Relaxed structures from a DFT study of an adatom of K on free-standing monolayer 1T-PtSe2

They can include metastable forms and reference structures, such as a clean host or a free molecule. Learned potentials proposed many of the starting structures, and made any amorphous part.

A slab (KPt25Se50, charge +1), relaxed in r2SCAN+rVV10:
76
Lattice="18.4222 0 0 -9.2111 15.9541 0 0 0 19" pbc="T T F"
Se 1.839 1.062 6.892
Se 5.516 1.056 6.881
Se 9.212 1.059 6.865
Se 12.908 1.056 6.88
Se 16.585 1.062 6.893
Se 3.673 4.249 6.881
Se 14.752 4.249 6.882
Se 0.001 4.253 6.887
Se 7.364 4.251 6.86
Se 11.061 4.251 6.86
Se -1.837 7.446 6.877
Se 1.839 7.446 6.877
Se 5.523 7.448 6.865
Se 12.901 7.448 6.865
Se 9.212 7.453 6.86
Se -3.681 10.64 6.878
Se 0.001 10.637 6.879
Se 3.683 10.64 6.877
Se 7.369 10.651 6.88
Se 11.055 10.651 6.881
Se -5.527 13.828 6.887
Se -1.843 13.824 6.877
Se 1.845 13.824 6.878
Se 5.529 13.828 6.887
Se 9.212 13.831 6.893
Pt 0.001 0 8.221
Pt 3.693 0.004 8.216
Pt 7.372 0.001 8.197
Pt 11.053 0.001 8.196
Pt 14.73 0.004 8.215
Pt 1.85 3.196 8.216
Pt 5.531 3.193 8.195
Pt 9.212 3.192 8.183
Pt 12.893 3.193 8.195
Pt 16.574 3.196 8.216
Pt -3.685 6.384 8.196
Pt 0.001 6.385 8.207
Pt 3.687 6.384 8.196
Pt 7.371 6.382 8.183
Pt 11.054 6.382 8.183
Pt -5.525 9.571 8.196
Pt -1.841 9.573 8.202
Pt 1.843 9.573 8.202
Pt 5.527 9.571 8.196
Pt 9.212 9.569 8.195
Pt -3.681 12.763 8.207
Pt 0.001 12.763 8.202
Pt 3.683 12.762 8.207
Pt 7.369 12.755 8.216
Pt 11.055 12.755 8.216
Se 0.001 2.137 9.544
Se 3.695 2.133 9.537
Se 7.376 2.133 9.515
Se 11.049 2.133 9.515
Se 14.729 2.133 9.538
Se -1.847 5.326 9.532
Se 1.849 5.326 9.532
Se 5.535 5.321 9.515
Se 9.212 5.318 9.506
Se 12.889 5.321 9.515
Se -3.688 8.507 9.521
Se 0.001 8.511 9.528
Se 3.69 8.507 9.52
Se 7.372 8.502 9.515
Se 11.052 8.502 9.515
Se -5.522 11.691 9.533
Se -1.84 11.699 9.529
Se 1.842 11.699 9.529
Se 5.524 11.692 9.533
Se 9.212 11.689 9.537
Se -7.359 14.886 9.544
Se -3.675 14.892 9.532
Se 0.001 14.896 9.521
Se 3.676 14.892 9.533
Se 7.361 14.886 9.544
K 18.42 -0.001 12.14

A slab (KPt25Se50, charge +1), relaxed in r2SCAN+rVV10:
76
Lattice="18.4222 0 0 -9.2111 15.9541 0 0 0 19" pbc="T T F"
Se 7.37 4.251 6.849
Se 5.524 7.448 6.849
Se 9.215 7.448 6.849
Se 1.838 1.061 6.879
Se 5.524 1.057 6.864
Se 9.216 1.057 6.865
Se 12.901 1.061 6.879
Se 16.581 1.064 6.876
Se 3.67 4.246 6.867
Se 11.07 4.246 6.868
Se -0.005 4.253 6.879
Se 14.744 4.253 6.879
Se -1.842 7.445 6.874
Se 1.835 7.446 6.864
Se 12.904 7.446 6.865
Se -3.681 10.638 6.871
Se -0.001 10.638 6.871
Se 3.681 10.644 6.865
Se 11.058 10.643 6.864
Se 7.37 10.655 6.867
Se -5.527 13.828 6.874
Se -1.841 13.825 6.871
Se 1.844 13.828 6.874
Se 5.527 13.834 6.879
Se 9.213 13.833 6.879
Pt 3.688 0.001 8.198
Pt 7.37 0 8.19
Pt 11.051 0.001 8.199
Pt 14.735 -0.002 8.206
Pt -1.841 3.196 8.206
Pt 1.852 3.197 8.204
Pt 5.529 3.192 8.18
Pt 9.21 3.192 8.18
Pt 12.887 3.197 8.204
Pt -3.686 6.385 8.199
Pt 0.003 6.385 8.199
Pt 3.687 6.383 8.18
Pt 7.37 6.382 8.171
Pt 11.052 6.383 8.18
Pt -5.526 9.573 8.19
Pt -1.841 9.574 8.197
Pt 1.843 9.573 8.19
Pt 5.527 9.571 8.18
Pt 9.212 9.571 8.18
Pt -7.367 12.761 8.199
Pt -3.683 12.763 8.196
Pt 0 12.764 8.197
Pt 3.684 12.761 8.199
Pt 7.37 12.753 8.204
Pt -9.206 15.952 8.206
Se 0.005 2.13 9.532
Se 3.697 2.132 9.52
Se 7.37 2.135 9.505
Se 11.043 2.132 9.521
Se 14.735 2.13 9.532
Se -1.841 5.324 9.53
Se 1.853 5.326 9.52
Se 5.532 5.322 9.501
Se 9.207 5.322 9.501
Se 12.887 5.327 9.521
Se -3.687 8.511 9.52
Se 0.004 8.511 9.52
Se 3.691 8.506 9.505
Se 7.37 8.504 9.501
Se 11.048 8.506 9.505
Se -5.526 11.697 9.519
Se -1.841 11.7 9.521
Se 1.844 11.697 9.52
Se 5.525 11.688 9.52
Se 9.214 11.688 9.52
Se -7.363 14.888 9.529
Se -3.681 14.893 9.519
Se -0.002 14.893 9.52
Se 3.681 14.889 9.529
Se 7.37 14.887 9.531
K 16.58 1.064 12.151

A slab (KPt25Se50, net moment 1 μB), relaxed in r2SCAN+rVV10:
76
Lattice="18.4222 0 0 -9.2111 15.9541 0 0 0 19" pbc="T T F"
Se 5.525 1.056 6.944
Se 9.211 1.059 6.934
Se 12.897 1.057 6.945
Se 3.678 4.258 6.942
Se 7.387 4.266 6.918
Se 11.035 4.266 6.918
Se 14.744 4.259 6.944
Se 5.522 7.449 6.931
Se 9.211 7.427 6.92
Se 12.9 7.449 6.934
Se 7.363 10.641 6.94
Se 11.06 10.64 6.94
Se 1.843 1.064 6.977
Se 16.582 1.064 6.979
Se -0.001 4.257 6.969
Se -1.835 7.449 6.956
Se 1.834 7.449 6.954
Se -3.679 10.643 6.955
Se 0 10.638 6.959
Se 3.678 10.643 6.954
Se -5.526 13.828 6.969
Se -1.844 13.82 6.956
Se 1.843 13.821 6.956
Se 5.524 13.829 6.967
Se 9.212 13.827 6.976
Pt 0.001 0 8.299
Pt 3.702 0.013 8.29
Pt 7.37 0.002 8.269
Pt 11.052 0.002 8.269
Pt 14.72 0.013 8.291
Pt 1.862 3.202 8.289
Pt 5.523 3.19 8.261
Pt 9.211 3.192 8.251
Pt 12.899 3.19 8.262
Pt 16.56 3.202 8.29
Pt -3.685 6.383 8.269
Pt 0 6.386 8.288
Pt 3.686 6.384 8.267
Pt 7.369 6.382 8.25
Pt 11.053 6.382 8.251
Pt -5.527 9.572 8.268
Pt -1.842 9.574 8.283
Pt 1.842 9.574 8.282
Pt 5.527 9.572 8.266
Pt 9.211 9.579 8.26
Pt 7.369 12.743 8.287
Pt 11.052 12.742 8.289
Pt -3.683 12.763 8.288
Pt -0.001 12.764 8.283
Pt 3.682 12.763 8.287
Se 0.003 2.14 9.615
Se 3.681 2.126 9.624
Se 7.373 2.134 9.58
Se 11.048 2.134 9.58
Se 14.742 2.125 9.626
Se -1.851 5.33 9.611
Se 1.851 5.329 9.61
Se 5.533 5.32 9.578
Se 9.211 5.319 9.57
Se 12.888 5.32 9.58
Se -3.691 8.507 9.596
Se 0 8.513 9.61
Se 3.69 8.507 9.595
Se 7.371 8.504 9.577
Se 11.05 8.503 9.579
Se -5.523 11.687 9.611
Se -1.84 11.7 9.611
Se 1.84 11.7 9.609
Se 5.522 11.687 9.608
Se 9.21 11.702 9.621
Se -7.358 14.886 9.618
Se -3.672 14.895 9.611
Se 0 14.898 9.597
Se 3.67 14.894 9.611
Se 7.358 14.884 9.615
K 18.412 0.009 12.082

A slab (KPt25Se50, net moment 1 μB), relaxed in r2SCAN+rVV10:
76
Lattice="18.4222 0 0 -9.2111 15.9541 0 0 0 19" pbc="T T F"
Se 1.839 1.06 6.949
Se 5.523 1.056 6.931
Se 9.217 1.056 6.931
Se 12.902 1.059 6.949
Se 16.581 1.064 6.946
Se -0.006 4.253 6.949
Se 3.707 4.268 6.899
Se 7.37 4.256 6.907
Se 11.03 4.269 6.897
Se 14.746 4.253 6.95
Se -1.841 7.447 6.944
Se 1.833 7.446 6.932
Se 5.529 7.445 6.908
Se 9.211 7.445 6.907
Se 12.907 7.445 6.931
Se -3.679 10.638 6.941
Se -0.002 10.638 6.942
Se 3.681 10.645 6.932
Se 7.37 10.612 6.9
Se 11.059 10.645 6.931
Se -5.524 13.827 6.943
Se -1.84 13.823 6.941
Se 1.843 13.826 6.944
Se 5.526 13.834 6.948
Se 9.214 13.833 6.949
Pt 5.525 3.192 8.24
Pt 9.215 3.192 8.24
Pt 3.685 6.38 8.241
Pt 7.37 6.382 8.232
Pt 11.055 6.379 8.24
Pt 5.53 9.574 8.241
Pt 9.21 9.575 8.241
Pt 0.004 -0.001 8.274
Pt 3.689 0.001 8.267
Pt 7.37 0.001 8.257
Pt 11.052 0.001 8.267
Pt 14.736 -0.001 8.274
Pt -1.841 3.194 8.274
Pt 1.867 3.204 8.259
Pt 12.874 3.204 8.258
Pt -3.686 6.384 8.268
Pt 0.004 6.384 8.268
Pt -5.526 9.572 8.257
Pt -1.841 9.573 8.268
Pt 1.844 9.572 8.258
Pt 7.371 12.737 8.259
Pt -7.367 12.76 8.267
Pt -3.682 12.763 8.267
Pt 0.001 12.763 8.268
Pt 3.685 12.76 8.268
Se -0.012 2.119 9.606
Se 3.699 2.132 9.585
Se 7.37 2.136 9.57
Se 11.042 2.134 9.583
Se 14.755 2.118 9.608
Se -1.841 5.321 9.597
Se 1.855 5.325 9.584
Se 5.53 5.319 9.556
Se 9.21 5.319 9.556
Se 12.885 5.326 9.583
Se -3.688 8.511 9.589
Se 0.006 8.511 9.589
Se 3.693 8.505 9.571
Se 7.371 8.507 9.556
Se 11.048 8.505 9.57
Se -5.526 11.695 9.588
Se -1.841 11.7 9.594
Se 1.844 11.695 9.589
Se 5.528 11.686 9.584
Se 9.214 11.686 9.585
Se -7.365 14.889 9.597
Se -3.679 14.894 9.588
Se -0.003 14.894 9.589
Se 3.683 14.889 9.597
Se 7.37 14.906 9.606
K 16.587 1.059 12.103

A slab (KPt25Se50, net moment 1 μB), relaxed in r2SCAN+rVV10:
76
Lattice="18.4222 0 0 -9.2111 15.9541 0 0 0 19" pbc="T T F"
Se 5.527 1.057 6.947
Se 9.212 1.061 6.941
Se 12.897 1.058 6.947
Se 3.681 4.258 6.945
Se 7.389 4.265 6.93
Se 11.038 4.265 6.931
Se 14.744 4.258 6.948
Se 5.526 7.447 6.939
Se 9.213 7.426 6.931
Se 12.9 7.448 6.941
Se 7.365 10.639 6.945
Se 11.06 10.64 6.947
Se 1.844 1.064 6.976
Se 16.581 1.064 6.975
Se 0.001 4.256 6.967
Se -1.835 7.448 6.958
Se 1.837 7.448 6.957
Se -3.678 10.641 6.959
Se 0.001 10.636 6.961
Se 3.68 10.641 6.956
Se -5.525 13.827 6.969
Se -1.843 13.821 6.958
Se 1.844 13.821 6.957
Se 5.526 13.827 6.966
Se 9.213 13.827 6.975
Pt 0.001 0 8.297
Pt 3.703 0.012 8.29
Pt 7.371 0.001 8.273
Pt 11.053 0.001 8.273
Pt 14.721 0.012 8.288
Pt 1.863 3.201 8.289
Pt 5.524 3.189 8.267
Pt 9.213 3.191 8.262
Pt 12.901 3.189 8.269
Pt 16.562 3.201 8.29
Pt -3.684 6.383 8.273
Pt 0.001 6.384 8.288
Pt 3.687 6.383 8.272
Pt 7.371 6.382 8.261
Pt 11.055 6.382 8.263
Pt -5.525 9.572 8.274
Pt -1.841 9.573 8.285
Pt 1.843 9.573 8.284
Pt 5.528 9.571 8.271
Pt 9.212 9.577 8.267
Pt 7.371 12.742 8.287
Pt 11.053 12.743 8.291
Pt -3.681 12.763 8.29
Pt 0.001 12.763 8.284
Pt 3.684 12.762 8.287
Se 0.002 2.141 9.614
Se 3.682 2.126 9.625
Se 7.373 2.132 9.587
Se 11.051 2.131 9.588
Se 14.745 2.123 9.627
Se -1.849 5.328 9.612
Se 1.852 5.327 9.611
Se 5.533 5.319 9.586
Se 9.212 5.318 9.583
Se 12.892 5.319 9.588
Se -3.688 8.507 9.601
Se 0.002 8.511 9.611
Se 3.691 8.507 9.599
Se 7.372 8.504 9.586
Se 11.052 8.505 9.588
Se -5.522 11.688 9.613
Se -1.839 11.699 9.612
Se 1.842 11.699 9.611
Se 5.524 11.688 9.61
Se 9.211 11.705 9.626
Se -7.357 14.886 9.616
Se -3.671 14.894 9.612
Se 0.001 14.896 9.6
Se 3.674 14.893 9.611
Se 7.358 14.883 9.612
K 18.404 0.003 12.07

A slab (KPt25Se50, charge +1), relaxed in HSE06:
76
Lattice="18.4601 0 0 -9.23 15.9869 0 0 0 19" pbc="T T F"
Se 1.844 1.065 6.889
Se 5.526 1.057 6.882
Se 9.23 1.059 6.867
Se 12.935 1.057 6.882
Se 16.616 1.065 6.889
Se 0 4.262 6.89
Se 3.678 4.257 6.882
Se 7.378 4.259 6.86
Se 11.083 4.259 6.86
Se 14.783 4.257 6.883
Se -1.841 7.461 6.881
Se 1.842 7.461 6.881
Se 5.532 7.464 6.867
Se 9.23 7.468 6.86
Se 12.928 7.464 6.867
Se -3.689 10.661 6.881
Se 0 10.658 6.885
Se 3.689 10.662 6.881
Se 7.382 10.673 6.882
Se 11.078 10.673 6.882
Se -5.539 13.856 6.889
Se -1.847 13.851 6.881
Se 1.848 13.851 6.881
Se 5.539 13.856 6.89
Se 9.23 13.857 6.889
Pt 0 0 8.193
Pt 3.699 0.004 8.196
Pt 7.386 0 8.177
Pt 11.075 0.001 8.177
Pt 14.761 0.004 8.196
Pt 1.853 3.202 8.196
Pt 5.541 3.199 8.174
Pt 9.23 3.198 8.161
Pt 12.919 3.199 8.174
Pt 16.607 3.202 8.196
Pt -3.693 6.396 8.177
Pt 0 6.397 8.189
Pt 3.693 6.396 8.177
Pt 7.385 6.395 8.161
Pt 11.076 6.395 8.161
Pt -5.537 9.59 8.177
Pt -1.846 9.592 8.185
Pt 1.846 9.592 8.185
Pt 5.538 9.591 8.177
Pt 9.23 9.589 8.174
Pt -3.69 12.788 8.189
Pt 0 12.789 8.185
Pt 3.69 12.788 8.189
Pt 7.384 12.782 8.196
Pt 11.076 12.781 8.196
Se 0 2.135 9.499
Se 3.702 2.137 9.494
Se 7.39 2.138 9.471
Se 11.071 2.138 9.472
Se 14.758 2.137 9.494
Se -1.852 5.335 9.491
Se 1.852 5.335 9.491
Se 5.547 5.33 9.471
Se 9.23 5.329 9.462
Se 12.914 5.33 9.472
Se -3.697 8.523 9.48
Se 0 8.527 9.489
Se 3.698 8.523 9.48
Se 7.387 8.518 9.471
Se 11.073 8.518 9.472
Se -5.536 11.716 9.491
Se -1.845 11.723 9.489
Se 1.845 11.723 9.489
Se 5.536 11.716 9.491
Se 9.23 11.712 9.494
Se -7.381 14.919 9.499
Se -3.684 14.923 9.491
Se 0 14.927 9.48
Se 3.684 14.923 9.491
Se 7.381 14.919 9.499
K 0 0 12.14

A slab (KPt25Se50, charge +1), relaxed in HSE06:
76
Lattice="18.4601 0 0 -9.23 15.9869 0 0 0 19" pbc="T T F"
Se 7.384 4.259 6.848
Se 5.535 7.463 6.848
Se 9.234 7.463 6.848
Se 1.843 1.064 6.875
Se 5.535 1.059 6.863
Se 9.234 1.059 6.863
Se 12.926 1.063 6.876
Se 16.614 1.066 6.869
Se -0.004 4.261 6.875
Se 3.675 4.254 6.867
Se 11.093 4.254 6.867
Se 14.773 4.261 6.876
Se -1.846 7.46 6.872
Se 1.839 7.461 6.863
Se 12.93 7.461 6.863
Se -3.689 10.659 6.87
Se -0.002 10.659 6.87
Se 3.688 10.665 6.863
Se 7.384 10.678 6.867
Se 11.08 10.665 6.863
Se -5.538 13.856 6.872
Se -1.846 13.853 6.87
Se 1.847 13.856 6.873
Se 5.538 13.86 6.875
Se 9.231 13.86 6.875
Pt 7.384 6.395 8.147
Pt 3.695 0.001 8.175
Pt 7.384 0 8.167
Pt 11.073 0.001 8.175
Pt -1.846 3.201 8.18
Pt 1.854 3.202 8.182
Pt 5.54 3.198 8.157
Pt 9.229 3.198 8.157
Pt 12.914 3.202 8.182
Pt -3.693 6.397 8.175
Pt 0.002 6.397 8.175
Pt 3.694 6.396 8.157
Pt 11.075 6.396 8.157
Pt -5.538 9.592 8.167
Pt -1.846 9.593 8.174
Pt 1.846 9.592 8.167
Pt 5.538 9.59 8.157
Pt 9.231 9.59 8.157
Pt -7.382 12.787 8.175
Pt -3.691 12.789 8.174
Pt 0 12.789 8.174
Pt 3.691 12.787 8.175
Pt 7.384 12.78 8.182
Pt -9.226 15.985 8.179
Pt 5.535 15.985 8.18
Se -0.001 2.131 9.484
Se 3.703 2.136 9.475
Se 7.384 2.139 9.459
Se 11.065 2.136 9.475
Se 14.77 2.131 9.484
Se -1.846 5.333 9.481
Se 1.855 5.337 9.475
Se 5.544 5.332 9.456
Se 9.225 5.332 9.456
Se 12.913 5.337 9.475
Se -3.695 8.528 9.474
Se 0.004 8.528 9.474
Se 3.699 8.523 9.459
Se 7.384 8.521 9.455
Se 11.07 8.523 9.459
Se -5.539 11.721 9.474
Se -1.846 11.724 9.476
Se 1.847 11.721 9.474
Se 5.536 11.712 9.475
Se 9.232 11.712 9.475
Se -7.381 14.92 9.481
Se -3.689 14.924 9.474
Se -0.002 14.924 9.474
Se 3.689 14.92 9.482
Se 7.385 14.922 9.484
K 16.603 1.06 12.152

A slab (KPt25Se50, net moment 1 μB), relaxed in HSE06:
76
Lattice="18.4601 0 0 -9.23 15.9869 0 0 0 19" pbc="T T F"
Se 5.534 1.058 6.945
Se 9.234 1.058 6.945
Se 3.719 4.279 6.912
Se 7.385 4.266 6.923
Se 11.051 4.278 6.914
Se 1.837 7.461 6.945
Se 5.54 7.46 6.923
Se 9.229 7.459 6.924
Se 12.931 7.461 6.945
Se 7.384 10.629 6.913
Se 3.687 10.666 6.945
Se 11.081 10.665 6.945
Se 1.844 1.062 6.959
Se 12.925 1.062 6.96
Se 16.614 1.066 6.951
Se -0.005 4.263 6.959
Se 14.773 4.263 6.96
Se -1.846 7.462 6.957
Se -3.688 10.66 6.954
Se -0.004 10.66 6.955
Se -5.537 13.855 6.956
Se -1.846 13.851 6.954
Se 1.845 13.855 6.956
Se 5.536 13.859 6.959
Se 9.233 13.86 6.959
Pt 7.384 0.001 8.249
Pt 1.869 3.211 8.249
Pt 5.536 3.199 8.233
Pt 9.232 3.198 8.234
Pt 3.692 6.393 8.233
Pt 7.384 6.395 8.226
Pt 11.076 6.393 8.234
Pt -5.538 9.592 8.249
Pt 1.847 9.592 8.249
Pt 5.54 9.594 8.234
Pt 9.228 9.593 8.234
Pt 7.384 12.764 8.249
Pt 0.003 -0.001 8.259
Pt 3.695 0.001 8.257
Pt 11.073 0.001 8.258
Pt 14.766 -0.001 8.259
Pt -1.846 3.2 8.259
Pt 12.901 3.21 8.251
Pt -3.694 6.397 8.259
Pt 0.003 6.397 8.258
Pt -1.846 9.593 8.259
Pt -7.383 12.786 8.258
Pt -3.691 12.789 8.259
Pt -0.001 12.789 8.259
Pt 3.691 12.786 8.258
Se 7.384 2.138 9.541
Se 5.54 5.33 9.528
Se 9.229 5.33 9.528
Se 3.698 8.523 9.541
Se 7.384 8.525 9.528
Se 11.07 8.523 9.541
Se -0.021 2.119 9.57
Se 3.705 2.138 9.552
Se 11.064 2.137 9.553
Se 14.79 2.119 9.571
Se -1.846 5.329 9.563
Se 1.858 5.337 9.552
Se 12.911 5.337 9.553
Se -3.696 8.529 9.558
Se 0.004 8.528 9.558
Se -5.538 11.719 9.558
Se -1.846 11.724 9.563
Se 1.846 11.719 9.558
Se 5.537 11.71 9.552
Se 9.231 11.71 9.552
Se -7.383 14.921 9.562
Se -3.688 14.924 9.558
Se -0.004 14.924 9.558
Se 3.692 14.921 9.563
Se 7.384 14.944 9.569
K 16.63 1.058 12.088

A slab (KPt25Se50, charge -1), relaxed in r2SCAN+rVV10:
76
Lattice="18.4222 0 0 -9.2111 15.9541 0 0 0 19" pbc="T T F"
Se 1.845 1.067 7.039
Se 5.537 1.06 6.982
Se 9.211 1.061 6.982
Se 12.885 1.059 6.984
Se 16.576 1.067 7.041
Se 0 4.258 7.029
Se 3.684 4.267 6.983
Se 7.407 4.278 6.962
Se 11.014 4.278 6.962
Se 14.737 4.267 6.984
Se -1.832 7.449 7.013
Se 1.832 7.45 7.013
Se 5.523 7.449 6.984
Se 9.211 7.402 6.962
Se 12.899 7.448 6.983
Se -3.676 10.644 7.012
Se 0 10.637 7.016
Se 3.676 10.644 7.013
Se 7.358 10.631 6.984
Se 11.062 10.631 6.983
Se -5.523 13.826 7.027
Se -1.844 13.817 7.011
Se 1.845 13.817 7.013
Se 5.525 13.826 7.029
Se 9.21 13.825 7.039
Pt 3.713 0.02 8.341
Pt 7.368 0.002 8.319
Pt 11.054 0.002 8.32
Pt 14.709 0.021 8.343
Pt 1.873 3.206 8.343
Pt 5.516 3.186 8.308
Pt 9.211 3.192 8.302
Pt 12.906 3.186 8.308
Pt 16.549 3.207 8.343
Pt -3.685 6.382 8.32
Pt 0 6.385 8.347
Pt 3.684 6.382 8.321
Pt 7.369 6.383 8.303
Pt 11.053 6.383 8.303
Pt -5.528 9.574 8.32
Pt -1.842 9.574 8.34
Pt 1.842 9.574 8.341
Pt 5.528 9.574 8.321
Pt 9.211 9.586 8.308
Pt 7.372 12.73 8.343
Pt 11.051 12.73 8.341
Pt -3.682 12.763 8.346
Pt 0 12.764 8.34
Pt 3.682 12.763 8.347
Pt 0 0.001 8.357
Se 7.37 2.133 9.625
Se 11.051 2.135 9.625
Se 5.532 5.317 9.626
Se 9.211 5.319 9.621
Se 12.889 5.318 9.625
Se 7.373 8.506 9.626
Se 11.05 8.506 9.626
Se 0 2.145 9.668
Se 3.673 2.121 9.688
Se 14.75 2.122 9.689
Se -1.854 5.333 9.669
Se 1.853 5.333 9.669
Se -3.691 8.507 9.651
Se 0 8.514 9.67
Se 3.691 8.506 9.652
Se -5.521 11.685 9.668
Se -1.839 11.699 9.669
Se 1.838 11.699 9.67
Se 5.521 11.684 9.67
Se 9.212 11.715 9.688
Se -7.354 14.882 9.665
Se -3.668 14.894 9.668
Se 0 14.899 9.651
Se 3.666 14.895 9.67
Se 7.353 14.883 9.668
K -9.206 15.951 12.038

A slab (KPt25Se50, charge -1), relaxed in HSE06:
76
Lattice="18.4601 0 0 -9.23 15.9869 0 0 0 19" pbc="T T F"
Se 1.854 1.071 7.036
Se 5.551 1.061 6.991
Se 9.231 1.064 6.996
Se 12.91 1.061 6.994
Se 16.606 1.071 7.038
Se 0 4.267 7.034
Se 3.694 4.277 6.992
Se 7.429 4.289 6.977
Se 11.033 4.288 6.978
Se 14.766 4.276 6.994
Se 9.23 7.408 6.976
Se -1.836 7.465 7.02
Se 1.836 7.465 7.02
Se 5.537 7.461 6.995
Se 12.924 7.46 6.995
Se 11.087 10.649 6.991
Se -3.683 10.665 7.019
Se 0 10.658 7.025
Se 3.683 10.665 7.021
Se 7.374 10.65 6.992
Se -1.847 13.844 7.019
Se 1.848 13.844 7.021
Se 9.23 13.846 7.037
Se -5.534 13.852 7.032
Se 5.534 13.853 7.035
Pt 0 0.001 8.326
Pt 3.719 0.02 8.322
Pt 7.384 0.001 8.308
Pt 11.077 0 8.309
Pt 14.742 0.02 8.327
Pt 1.876 3.211 8.324
Pt 5.527 3.191 8.295
Pt 9.23 3.198 8.298
Pt 12.934 3.191 8.298
Pt 16.584 3.211 8.326
Pt -3.692 6.394 8.309
Pt 0 6.397 8.332
Pt 3.692 6.395 8.308
Pt 7.384 6.395 8.298
Pt 11.076 6.395 8.298
Pt -5.538 9.592 8.307
Pt -1.845 9.593 8.326
Pt 1.845 9.593 8.327
Pt 5.539 9.593 8.308
Pt 9.23 9.605 8.296
Pt -3.69 12.788 8.331
Pt 0 12.789 8.327
Pt 3.69 12.789 8.333
Pt 7.388 12.757 8.325
Pt 11.073 12.756 8.323
Se 0.001 2.14 9.623
Se 3.677 2.123 9.648
Se 7.383 2.135 9.593
Se 11.077 2.135 9.595
Se -1.856 5.341 9.632
Se 1.857 5.341 9.631
Se 5.541 5.327 9.593
Se 9.23 5.329 9.593
Se 12.92 5.327 9.595
Se -3.697 8.524 9.617
Se 0 8.53 9.634
Se 3.697 8.523 9.617
Se 7.387 8.525 9.593
Se 11.073 8.526 9.593
Se -5.533 11.709 9.63
Se -1.843 11.722 9.633
Se 1.842 11.722 9.634
Se 5.534 11.709 9.632
Se 9.231 11.742 9.648
Se -7.375 14.916 9.618
Se -3.677 14.925 9.629
Se 0 14.927 9.617
Se 3.677 14.925 9.632
Se 7.378 14.917 9.623
Se 14.784 2.123 9.651
K -9.213 15.982 12.024

A slab (KPt25Se50, charge -2, net moment 1 μB), relaxed in r2SCAN+rVV10:
76
Lattice="18.4222 0 0 -9.2111 15.9541 0 0 0 19" pbc="T T F"
Se 9.215 1.075 7.032
Se 16.492 1.116 7.038
Se 3.697 4.265 7.047
Se 7.397 4.275 7.043
Se 11.005 4.284 7.02
Se 5.528 7.445 7.046
Se 9.209 7.411 7.042
Se 12.889 7.438 7.032
Se 7.367 10.622 7.047
Se 1.849 1.054 7.12
Se 5.519 1.054 7.061
Se 12.901 1.068 7.054
Se 0.002 4.249 7.079
Se 14.738 4.248 7.055
Se -1.838 7.45 7.064
Se 1.834 7.446 7.062
Se -3.678 10.64 7.074
Se 0 10.637 7.065
Se 3.681 10.645 7.062
Se 11.058 10.65 7.061
Se -5.524 13.826 7.092
Se -1.841 13.821 7.074
Se 1.842 13.822 7.064
Se 5.533 13.829 7.079
Se 9.224 13.828 7.121
Pt 0.002 0.001 8.43
Pt 3.705 0.011 8.42
Pt 7.382 0.002 8.382
Pt 11.04 0.003 8.379
Pt 14.713 0.022 8.397
Pt 1.871 3.204 8.405
Pt 5.508 3.181 8.385
Pt 9.216 3.192 8.372
Pt 12.898 3.19 8.378
Pt 16.55 3.203 8.398
Pt -3.693 6.394 8.379
Pt -0.001 6.382 8.395
Pt 3.681 6.379 8.381
Pt 7.366 6.385 8.376
Pt 11.055 6.379 8.372
Pt -5.521 9.562 8.383
Pt -1.84 9.571 8.394
Pt 1.844 9.572 8.388
Pt 5.529 9.579 8.381
Pt 9.211 9.595 8.385
Pt 7.373 12.732 8.405
Pt 11.055 12.742 8.42
Pt -3.68 12.762 8.408
Pt 0.003 12.763 8.394
Pt 3.685 12.766 8.395
Se 7.375 2.129 9.693
Se 11.048 2.127 9.693
Se -0.035 2.157 9.72
Se -1.85 5.33 9.722
Se 1.843 5.336 9.728
Se 5.525 5.319 9.693
Se 9.212 5.319 9.693
Se 12.894 5.325 9.693
Se -3.681 8.518 9.723
Se 0.005 8.509 9.717
Se 3.688 8.508 9.707
Se 7.368 8.512 9.694
Se 11.056 8.504 9.694
Se -5.515 11.687 9.733
Se -1.835 11.697 9.728
Se 1.845 11.697 9.717
Se 5.513 11.692 9.729
Se -3.667 14.889 9.732
Se -0.005 14.885 9.722
Se 3.672 14.893 9.721
Se 7.327 14.908 9.719
Se 3.661 2.115 9.765
Se 14.773 2.109 9.764
Se 9.211 11.728 9.766
Se -7.249 14.822 9.808
K -9.197 15.945 11.98
